Relaxed crystal structures

GaTaF6 (Fm-3m), relaxed in r2SCAN0:
{"group": "Fm-3m", "cell": {"a": 9.079}, "sites": [["Ga", "4a", 0, 0, 0], ["Ta", "4b", 0.5, 0.5, 0.5], ["F", "24e", 0.2912, 0, 0]]}

NaPF6 (Fm-3m), relaxed in r2SCAN0:
{"group": "Fm-3m", "cell": {"a": 7.718}, "sites": [["Na", "4a", 0, 0, 0], ["P", "4b", 0.5, 0.5, 0.5], ["F", "24e", 0.2929, 0, 0]]}

KPF6 (I4/m), relaxed in r2SCAN0:
{"group": "I4/m", "cell": {"a": 5.752, "c": 8.463}, "sites": [["P", "2a", 0, 0, 0], ["K", "2b", 0, 0, 0.5], ["F", "4e", 0, 0, 0.1892], ["F", "8h", 0.2577, 0.1047, 0]]}

NaTaF6 (I4/m), relaxed in r2SCAN0:
{"group": "I4/m", "cell": {"a": 5.841, "c": 8.322}, "sites": [["Ta", "2a", 0, 0, 0], ["Na", "2b", 0, 0, 0.5], ["F", "4e", 0, 0, 0.2276], ["F", "8h", 0.2578, 0.1967, 0]]}

LuScF6 (Fm-3m), relaxed in r2SCAN0:
{"group": "Fm-3m", "cell": {"a": 8.274}, "sites": [["Lu", "4a", 0, 0, 0], ["Sc", "4b", 0.5, 0.5, 0.5], ["F", "24e", 0.2572, 0, 0]]}

CaTiF6 (Fm-3m), relaxed in r2SCAN0:
{"group": "Fm-3m", "cell": {"a": 8.203}, "sites": [["Ca", "4a", 0, 0, 0], ["Ti", "4b", 0.5, 0.5, 0.5], ["F", "24e", 0.2738, 0, 0]]}

LuGaF6 (Fm-3m), relaxed in r2SCAN0:
{"group": "Fm-3m", "cell": {"a": 7.992}, "sites": [["Lu", "4a", 0, 0, 0], ["Ga", "4b", 0.5, 0.5, 0.5], ["F", "24e", 0.2658, 0, 0]]}

SrSiF6 (I4/m), relaxed in r2SCAN0:
{"group": "I4/m", "cell": {"a": 5.664, "c": 8.161}, "sites": [["Si", "2a", 0, 0, 0], ["Sr", "2b", 0, 0, 0.5], ["F", "4e", 0, 0, 0.2058], ["F", "8h", 0.2537, 0.1532, 0]]}

SrSiF6 (R-3), relaxed in r2SCAN0:
{"group": "R-3", "cell": {"a": 5.17, "c": 14.196}, "sites": [["Si", "3a", 0, 0, 0], ["Sr", "3b", 0, 0, 0.5], ["F", "18f", 0.2747, 0.021, 0.0685]]}

Sc(BF4)F2 (I-4), relaxed in r2SCAN:
{"group": "I-4", "cell": {"a": 4.021, "c": 11.372}, "sites": [["Sc", "2a", 0, 0, 0], ["B", "2c", 0, 0.5, 0.25], ["F", "4f", 0, 0.5, -0.0242], ["F", "8g", 0.1501, 0.2628, 0.1777]]}

BeHfF6 (I-4), relaxed in r2SCAN:
{"group": "I-4", "cell": {"a": 4.22, "c": 10.91}, "sites": [["Hf", "2a", 0, 0, 0], ["Be", "2c", 0, 0.5, 0.25], ["F", "4f", 0, 0.5, -0.03], ["F", "8g", 0.1228, 0.2443, 0.1624]]}

ScInF6 (Fm-3m), relaxed in r2SCAN0:
{"group": "Fm-3m", "cell": {"a": 8.125}, "sites": [["In", "4a", 0, 0, 0], ["Sc", "4b", 0.5, 0.5, 0.5], ["F", "24e", 0.2532, 0, 0]]}

ScInF6 (I4/m), relaxed in r2SCAN0:
{"group": "I4/m", "cell": {"a": 5.67, "c": 8.126}, "sites": [["Sc", "2a", 0, 0, 0], ["In", "2b", 0, 0, 0.5], ["F", "4e", 0, 0, 0.2468], ["F", "8h", 0.2884, 0.2051, 0]]}
